Relaxed structures from a DFT study of these cases:
- the etch step (*Ge)SiF3 + F2(g) → *GeF + SiF4(g) (F2 breaking the last Si-Ge back bond; once the site has reacted with 2 F2; Ge in place of three of the site's Si neighbours) on Si(100)-(2×1), with one F on each dimer atom
- the etch step F2(g) → F (on a further Ge and a further Si) + F (on a further Si), with the surface's Ge-Si parted (the first reaction of F2 near the Si-Ge back bond of (*Ge)SiF3; once the site has reacted with 2 F2; Ge in place of three of the site's Si neighbours) on Si(100)-(2×1), with one F on each dimer atom

They can include metastable forms and reference structures, such as a clean host or a free molecule. Learned potentials proposed many of the starting structures, and made any amorphous part.

A slab (F12Ge3H16Si53), relaxed in r2SCAN+rVV10 with the first 32 atoms held:
84
Lattice="10.8715 0 0 0 10.8715 0 0 0 27.5" pbc="T T F"
H 0.81 0.81 6
H 6.24 0.8 6
H 1.91 1.91 6
H 7.35 1.91 6
H 3.52 3.52 6
H 8.96 3.52 6
H 4.63 4.63 6
H 10.07 4.63 6
H 0.8 6.24 6
H 6.24 6.24 6
H 1.91 7.35 6
H 7.35 7.35 6
H 3.52 8.96 6
H 8.96 8.96 6
H 4.63 10.07 6
H 10.07 10.07 6
Si 0 0 6.93
Si 5.44 0 6.93
Si 2.72 2.72 6.93
Si 8.15 2.72 6.93
Si 0 5.44 6.93
Si 5.44 5.44 6.93
Si 2.72 8.15 6.93
Si 8.15 8.15 6.93
Si 4.08 1.36 8.29
Si 9.51 1.36 8.29
Si 1.36 4.08 8.29
Si 6.79 4.08 8.29
Si 4.08 6.79 8.29
Si 9.51 6.79 8.29
Si 1.36 9.51 8.29
Si 6.79 9.51 8.29
Si 10.857 2.737 9.636
Si 0.017 8.137 9.649
Si 5.423 8.154 9.647
Si 2.741 10.847 9.617
Si 8.131 0.021 9.654
Si 5.46 2.702 9.65
Si 8.153 5.426 9.668
Si 2.7 5.455 9.653
Si 1.335 1.312 10.899
Si 4.068 4.064 10.943
Si 9.497 9.5 10.943
Si 6.741 6.766 10.997
Si 4.094 9.53 11.025
Si 6.803 1.379 11.086
Si 9.543 4.093 11.062
Si 1.389 6.825 11.074
Si 2.731 2.633 12.195
Si 8.135 8.143 12.276
Si 10.856 10.868 12.273
Si 5.354 5.401 12.354
Si 2.737 8.232 12.432
Si 5.44 10.854 12.446
Si 8.187 2.753 12.458
Si 0.012 5.487 12.46
Si 3.951 1.321 13.698
Si 9.559 1.31 13.737
Ge 1.33 3.857 13.658
Si 6.813 4.199 13.732
Si 9.473 6.875 13.741
Si 6.899 9.516 13.737
Si 1.293 9.569 13.735
Ge 4.148 6.879 13.809
F 2.751 4.428 14.67
Si 10.361 8.681 14.939
Si 2.195 0.45 14.998
Si 0.459 2.124 15.025
Ge 5.462 2.667 14.955
Si 7.698 5.988 14.978
Si 6.042 7.748 14.971
Si 8.68 10.395 14.955
F 6.633 1.465 15.492
F 1.217 6.191 15.469
Si 2.772 6.484 15.693
F 2.717 7.997 16.198
F 4.85 3.272 16.446
F 2.649 0.075 16.478
F 0.065 2.584 16.499
F 8.085 5.564 16.468
F 5.652 8.101 16.48
F 10.679 8.355 16.47
F 8.416 10.666 16.504
F 3.323 5.654 16.899

A slab (F14Ge3H16Si53), relaxed in r2SCAN+rVV10 with the first 32 atoms held:
86
Lattice="10.8715 0 0 0 10.8715 0 0 0 27.5" pbc="T T F"
H 0.81 0.81 6
H 6.24 0.8 6
H 1.91 1.91 6
H 7.35 1.91 6
H 3.52 3.52 6
H 8.96 3.52 6
H 4.63 4.63 6
H 10.07 4.63 6
H 0.8 6.24 6
H 6.24 6.24 6
H 1.91 7.35 6
H 7.35 7.35 6
H 3.52 8.96 6
H 8.96 8.96 6
H 4.63 10.07 6
H 10.07 10.07 6
Si 0 0 6.93
Si 5.44 0 6.93
Si 2.72 2.72 6.93
Si 8.15 2.72 6.93
Si 0 5.44 6.93
Si 5.44 5.44 6.93
Si 2.72 8.15 6.93
Si 8.15 8.15 6.93
Si 4.08 1.36 8.29
Si 9.51 1.36 8.29
Si 1.36 4.08 8.29
Si 6.79 4.08 8.29
Si 4.08 6.79 8.29
Si 9.51 6.79 8.29
Si 1.36 9.51 8.29
Si 6.79 9.51 8.29
Si 10.856 2.737 9.635
Si 0.019 8.137 9.65
Si 5.421 8.155 9.646
Si 2.741 10.846 9.618
Si 8.13 0.023 9.652
Si 5.46 2.702 9.652
Si 8.152 5.426 9.667
Si 2.703 5.455 9.653
Si 1.336 1.312 10.899
Si 4.07 4.064 10.946
Si 9.498 9.503 10.94
Si 6.739 6.767 10.995
Si 4.093 9.529 11.027
Si 6.802 1.377 11.089
Si 9.54 4.092 11.058
Si 1.393 6.825 11.075
Si 2.729 2.634 12.196
Si 8.129 8.151 12.267
Si 10.857 10.867 12.273
Si 5.359 5.4 12.36
Si 2.743 8.229 12.44
Si 8.186 2.752 12.459
Si 0.01 5.486 12.45
Si 5.439 10.851 12.45
Si 3.95 1.321 13.698
Si 9.557 1.308 13.736
Ge 1.32 3.856 13.654
Si 6.819 4.2 13.74
Si 9.472 6.883 13.718
Si 6.896 9.509 13.743
Si 1.294 9.569 13.736
Ge 4.156 6.875 13.822
F 2.734 4.439 14.668
Si 10.357 8.679 14.932
Si 2.193 0.451 14.999
Si 0.456 2.123 15.025
Ge 5.457 2.67 14.954
Si 7.725 5.985 14.979
Si 6.052 7.738 14.989
Si 8.678 10.394 14.954
F 1.192 6.222 15.407
F 6.618 1.473 15.521
Si 2.744 6.485 15.682
F 2.702 8 16.187
F 4.813 3.284 16.433
F 8.206 5.555 16.438
F 2.648 0.077 16.479
F 0.062 2.584 16.499
F 5.653 8.105 16.493
F 10.665 8.344 16.463
F 8.415 10.665 16.503
F 3.22 5.646 16.912
F 5.807 5.163 17.815
F 6.431 6.133 18.611

A slab (F10Ge3H16Si52), relaxed in r2SCAN+rVV10 with the first 32 atoms held:
81
Lattice="10.8715 0 0 0 10.8715 0 0 0 27.5" pbc="T T F"
H 0.81 0.81 6
H 6.24 0.8 6
H 1.91 1.91 6
H 7.35 1.91 6
H 3.52 3.52 6
H 8.96 3.52 6
H 4.63 4.63 6
H 10.07 4.63 6
H 0.8 6.24 6
H 6.24 6.24 6
H 1.91 7.35 6
H 7.35 7.35 6
H 3.52 8.96 6
H 8.96 8.96 6
H 4.63 10.07 6
H 10.07 10.07 6
Si 0 0 6.93
Si 5.44 0 6.93
Si 2.72 2.72 6.93
Si 8.15 2.72 6.93
Si 0 5.44 6.93
Si 5.44 5.44 6.93
Si 2.72 8.15 6.93
Si 8.15 8.15 6.93
Si 4.08 1.36 8.29
Si 9.51 1.36 8.29
Si 1.36 4.08 8.29
Si 6.79 4.08 8.29
Si 4.08 6.79 8.29
Si 9.51 6.79 8.29
Si 1.36 9.51 8.29
Si 6.79 9.51 8.29
Si 0.003 2.721 9.641
Si 8.176 5.41 9.608
Si 0.012 8.136 9.646
Si 5.411 8.172 9.638
Si 2.728 0 9.678
Si 8.128 0.021 9.655
Si 5.45 2.695 9.657
Si 2.703 5.45 9.651
Si 6.854 6.829 10.882
Si 9.528 9.533 10.944
Si 1.395 1.427 11.015
Si 9.476 4.035 11.002
Si 4.095 4.094 10.953
Si 6.768 1.342 11.094
Si 1.334 6.768 11.062
Si 4.056 9.474 11.081
Si 5.547 5.439 12.176
Si 0.023 0.012 12.28
Si 8.146 8.185 12.266
Si 2.747 2.84 12.389
Si 10.754 5.431 12.371
Si 8.175 2.694 12.452
Si 2.671 8.111 12.48
Si 5.39 10.839 12.478
Si 9.515 1.228 13.744
Si 3.943 1.357 13.747
Si 6.836 4.194 13.684
Ge 4.271 6.743 13.684
Si 9.443 6.856 13.7
Si 1.289 9.541 13.747
Ge 1.128 4.007 13.817
Si 6.822 9.444 13.754
F 3.734 5.248 14.503
Si 10.36 8.62 14.926
Si 2.168 0.446 15
Si 0.386 2.083 15.038
Ge 5.479 2.71 14.963
Si 7.71 5.946 14.979
Si 6.007 7.652 15.036
Si 8.634 10.306 14.965
F 1.36 5.2 15.098
F 6.686 1.536 15.496
F 8.149 5.49 16.444
F 10.742 8.222 16.426
F 2.609 0.041 16.48
F 10.86 2.46 16.535
F 4.894 3.331 16.459
F 5.595 8.061 16.521
F 8.371 10.593 16.512

A slab (F10Ge3H16Si52), relaxed in r2SCAN+rVV10 with the first 32 atoms held:
81
Lattice="10.8715 0 0 0 10.8715 0 0 0 27.5" pbc="T T F"
H 0.81 0.81 6
H 6.24 0.8 6
H 1.91 1.91 6
H 7.35 1.91 6
H 3.52 3.52 6
H 8.96 3.52 6
H 4.63 4.63 6
H 10.07 4.63 6
H 0.8 6.24 6
H 6.24 6.24 6
H 1.91 7.35 6
H 7.35 7.35 6
H 3.52 8.96 6
H 8.96 8.96 6
H 4.63 10.07 6
H 10.07 10.07 6
Si 0 0 6.93
Si 5.44 0 6.93
Si 2.72 2.72 6.93
Si 8.15 2.72 6.93
Si 0 5.44 6.93
Si 5.44 5.44 6.93
Si 2.72 8.15 6.93
Si 8.15 8.15 6.93
Si 4.08 1.36 8.29
Si 9.51 1.36 8.29
Si 1.36 4.08 8.29
Si 6.79 4.08 8.29
Si 4.08 6.79 8.29
Si 9.51 6.79 8.29
Si 1.36 9.51 8.29
Si 6.79 9.51 8.29
Si 10.852 2.741 9.635
Si 0.014 8.138 9.646
Si 5.431 8.149 9.645
Si 2.742 10.848 9.604
Si 8.129 0.022 9.655
Si 5.459 2.705 9.657
Si 8.152 5.425 9.681
Si 2.704 5.451 9.651
Si 1.325 1.299 10.879
Si 9.49 9.496 10.944
Si 4.058 4.058 10.953
Si 6.726 6.759 11.019
Si 4.115 9.549 11.002
Si 6.811 1.385 11.094
Si 9.551 4.096 11.081
Si 1.385 6.82 11.062
Si 2.713 2.605 12.176
Si 10.839 0.007 12.265
Si 8.141 8.131 12.282
Si 5.312 5.405 12.39
Si 2.721 8.27 12.372
Si 8.186 2.762 12.478
Si 0.041 5.481 12.479
Si 5.458 10.85 12.451
Si 3.959 1.317 13.684
Ge 1.409 3.882 13.684
Si 6.796 4.209 13.747
Si 9.484 6.863 13.748
Si 6.924 9.51 13.746
Si 1.296 9.582 13.7
Si 9.582 1.331 13.754
Ge 4.144 7.024 13.818
F 2.903 4.424 14.499
Si 10.405 8.664 14.927
Si 2.208 0.442 14.98
Si 0.501 2.146 15.038
Ge 5.441 2.674 14.963
Si 7.706 5.984 15
Si 6.069 7.767 15.038
Si 8.718 10.39 14.966
F 2.951 6.795 15.099
F 6.613 1.469 15.502
F 2.663 0.002 16.445
F 10.804 8.283 16.426
F 0.093 2.556 16.523
F 4.816 3.265 16.456
F 8.11 5.544 16.481
F 5.691 8.163 16.535
F 8.433 10.654 16.512

A slab (F14Ge3H16Si53), relaxed in r2SCAN+rVV10 with the first 32 atoms held:
86
Lattice="10.8715 0 0 0 10.8715 0 0 0 25" pbc="T T F"
H 0.81 0.81 6
H 6.24 0.8 6
H 1.91 1.91 6
H 7.35 1.91 6
H 3.52 3.52 6
H 8.96 3.52 6
H 4.63 4.63 6
H 10.07 4.63 6
H 0.8 6.24 6
H 6.24 6.24 6
H 1.91 7.35 6
H 7.35 7.35 6
H 3.52 8.96 6
H 8.96 8.96 6
H 4.63 10.07 6
H 10.07 10.07 6
Si 0 0 6.93
Si 5.44 0 6.93
Si 2.72 2.72 6.93
Si 8.15 2.72 6.93
Si 0 5.44 6.93
Si 5.44 5.44 6.93
Si 2.72 8.15 6.93
Si 8.15 8.15 6.93
Si 4.08 1.36 8.29
Si 9.51 1.36 8.29
Si 1.36 4.08 8.29
Si 6.79 4.08 8.29
Si 4.08 6.79 8.29
Si 9.51 6.79 8.29
Si 1.36 9.51 8.29
Si 6.79 9.51 8.29
Si 5.459 2.701 9.65
Si 10.861 2.736 9.636
Si 0.016 8.137 9.649
Si 5.421 8.159 9.646
Si 2.742 10.847 9.618
Si 8.128 0.02 9.653
Si 8.154 5.426 9.667
Si 2.701 5.453 9.653
Si 1.34 1.312 10.903
Si 4.064 4.056 10.945
Si 9.493 9.499 10.942
Si 6.741 6.771 10.992
Si 4.095 9.534 11.03
Si 6.797 1.375 11.088
Si 9.547 4.094 11.058
Si 1.391 6.826 11.072
Si 2.738 2.623 12.213
Si 5.351 5.405 12.34
Si 8.132 8.145 12.28
Si 10.851 10.868 12.267
Si 8.188 2.751 12.445
Si 2.737 8.233 12.432
Si 0.016 5.488 12.457
Si 5.436 10.856 12.462
Si 3.954 1.317 13.737
Si 9.551 1.308 13.729
Ge 1.33 3.859 13.659
Si 6.818 4.207 13.703
Si 9.48 6.878 13.738
Si 6.896 9.513 13.749
Si 1.289 9.573 13.726
Ge 4.147 6.876 13.805
F 2.747 4.422 14.678
Ge 5.489 2.684 14.948
Si 10.362 8.685 14.939
Si 2.167 0.45 15.008
Si 0.443 2.131 15.019
Si 7.709 5.976 14.963
Si 6.05 7.727 14.965
Si 8.679 10.398 14.959
F 6.72 1.517 15.432
F 1.224 6.205 15.468
Si 2.778 6.493 15.696
F 2.734 8.007 16.198
F 4.932 3.325 16.449
F 2.537 0.055 16.504
F 0.044 2.59 16.492
F 8.089 5.543 16.452
F 5.666 8.027 16.491
F 10.685 8.357 16.468
F 8.418 10.671 16.508
F 3.321 5.661 16.903
F 5.28 10.378 17.161
F 5.031 0.838 17.523

A slab (F14Ge3H16Si53), relaxed in r2SCAN+rVV10 with the first 32 atoms held:
86
Lattice="10.8715 0 0 0 10.8715 0 0 0 25" pbc="T T F"
H 0.81 0.81 6
H 6.24 0.8 6
H 1.91 1.91 6
H 7.35 1.91 6
H 3.52 3.52 6
H 8.96 3.52 6
H 4.63 4.63 6
H 10.07 4.63 6
H 0.8 6.24 6
H 6.24 6.24 6
H 1.91 7.35 6
H 7.35 7.35 6
H 3.52 8.96 6
H 8.96 8.96 6
H 4.63 10.07 6
H 10.07 10.07 6
Si 0 0 6.93
Si 5.44 0 6.93
Si 2.72 2.72 6.93
Si 8.15 2.72 6.93
Si 0 5.44 6.93
Si 5.44 5.44 6.93
Si 2.72 8.15 6.93
Si 8.15 8.15 6.93
Si 4.08 1.36 8.29
Si 9.51 1.36 8.29
Si 1.36 4.08 8.29
Si 6.79 4.08 8.29
Si 4.08 6.79 8.29
Si 9.51 6.79 8.29
Si 1.36 9.51 8.29
Si 6.79 9.51 8.29
Si 5.459 2.703 9.65
Si 10.856 2.738 9.635
Si 0.017 8.137 9.65
Si 5.423 8.155 9.647
Si 2.741 10.847 9.616
Si 8.131 0.02 9.655
Si 8.154 5.426 9.668
Si 2.699 5.456 9.652
Si 1.334 1.311 10.897
Si 4.065 4.063 10.942
Si 9.497 9.498 10.946
Si 6.742 6.767 10.996
Si 4.094 9.532 11.024
Si 6.803 1.379 11.086
Si 9.543 4.094 11.062
Si 1.388 6.825 11.076
Si 2.73 2.63 12.194
Si 5.353 5.401 12.349
Si 8.137 8.14 12.281
Si 10.855 10.869 12.273
Si 2.738 8.234 12.431
Si 5.44 10.855 12.447
Si 8.188 2.753 12.457
Si 0.011 5.487 12.462
Si 3.95 1.32 13.699
Si 9.561 1.313 13.74
Ge 1.332 3.858 13.657
Si 6.811 4.199 13.726
Si 6.903 9.52 13.736
Si 1.294 9.572 13.733
Ge 4.155 6.885 13.803
Si 9.475 6.873 13.751
F 2.759 4.428 14.657
Si 10.364 8.684 14.942
Si 2.193 0.451 14.999
Si 0.461 2.129 15.028
Ge 5.46 2.67 14.953
Si 7.69 5.986 14.975
Si 6.046 7.753 14.967
Si 8.683 10.398 14.957
F 1.228 6.219 15.405
F 6.632 1.47 15.494
Si 2.776 6.498 15.683
F 2.721 8.005 16.203
F 4.848 3.28 16.442
F 2.649 0.072 16.478
F 0.067 2.594 16.501
F 8.046 5.549 16.472
F 5.653 8.099 16.478
F 10.692 8.368 16.473
F 8.415 10.666 16.506
F 3.305 5.655 16.89
F 10.312 5.683 17.629
F 0.722 5.847 18.166

A slab (F14Ge3H16Si53), relaxed in r2SCAN+rVV10 with the first 32 atoms held:
86
Lattice="10.8715 0 0 0 10.8715 0 0 0 25" pbc="T T F"
H 0.81 0.81 6
H 6.24 0.8 6
H 1.91 1.91 6
H 7.35 1.91 6
H 3.52 3.52 6
H 8.96 3.52 6
H 4.63 4.63 6
H 10.07 4.63 6
H 0.8 6.24 6
H 6.24 6.24 6
H 1.91 7.35 6
H 7.35 7.35 6
H 3.52 8.96 6
H 8.96 8.96 6
H 4.63 10.07 6
H 10.07 10.07 6
Si 0 0 6.93
Si 5.44 0 6.93
Si 2.72 2.72 6.93
Si 8.15 2.72 6.93
Si 0 5.44 6.93
Si 5.44 5.44 6.93
Si 2.72 8.15 6.93
Si 8.15 8.15 6.93
Si 4.08 1.36 8.29
Si 9.51 1.36 8.29
Si 1.36 4.08 8.29
Si 6.79 4.08 8.29
Si 4.08 6.79 8.29
Si 9.51 6.79 8.29
Si 1.36 9.51 8.29
Si 6.79 9.51 8.29
Si 5.459 2.701 9.65
Si 10.858 2.737 9.636
Si 0.016 8.137 9.649
Si 5.422 8.156 9.647
Si 2.742 10.847 9.617
Si 8.129 0.021 9.654
Si 8.154 5.426 9.668
Si 2.701 5.454 9.653
Si 1.337 1.312 10.899
Si 4.065 4.059 10.943
Si 9.494 9.499 10.943
Si 6.741 6.769 10.996
Si 4.095 9.533 11.027
Si 6.799 1.377 11.087
Si 9.545 4.094 11.061
Si 1.39 6.826 11.073
Si 2.733 2.627 12.202
Si 5.352 5.402 12.347
Si 8.133 8.145 12.281
Si 10.854 10.868 12.269
Si 2.738 8.234 12.431
Si 8.185 2.752 12.452
Si 0.017 5.488 12.459
Si 5.439 10.853 12.455
Si 3.951 1.315 13.715
Si 9.556 1.311 13.731
Ge 1.335 3.861 13.66
Si 6.813 4.203 13.72
Si 9.478 6.876 13.739
Si 6.899 9.516 13.748
Si 1.292 9.572 13.731
Ge 4.151 6.882 13.804
F 2.758 4.422 14.669
Si 10.363 8.682 14.938
Si 2.178 0.454 15.002
Si 0.45 2.132 15.02
Ge 5.466 2.676 14.95
Si 7.705 5.981 14.971
Si 6.05 7.736 14.97
Si 8.685 10.398 14.957
F 6.676 1.49 15.456
F 1.235 6.206 15.476
Si 2.786 6.511 15.7
F 2.732 8.024 16.2
F 2.584 0.078 16.494
F 0.053 2.588 16.494
F 4.88 3.265 16.458
F 8.088 5.553 16.46
F 5.659 8.043 16.489
F 10.684 8.356 16.469
F 8.427 10.677 16.505
F 3.339 5.678 16.903
F 5.465 0.032 17.06
F 4.787 10.216 18.076
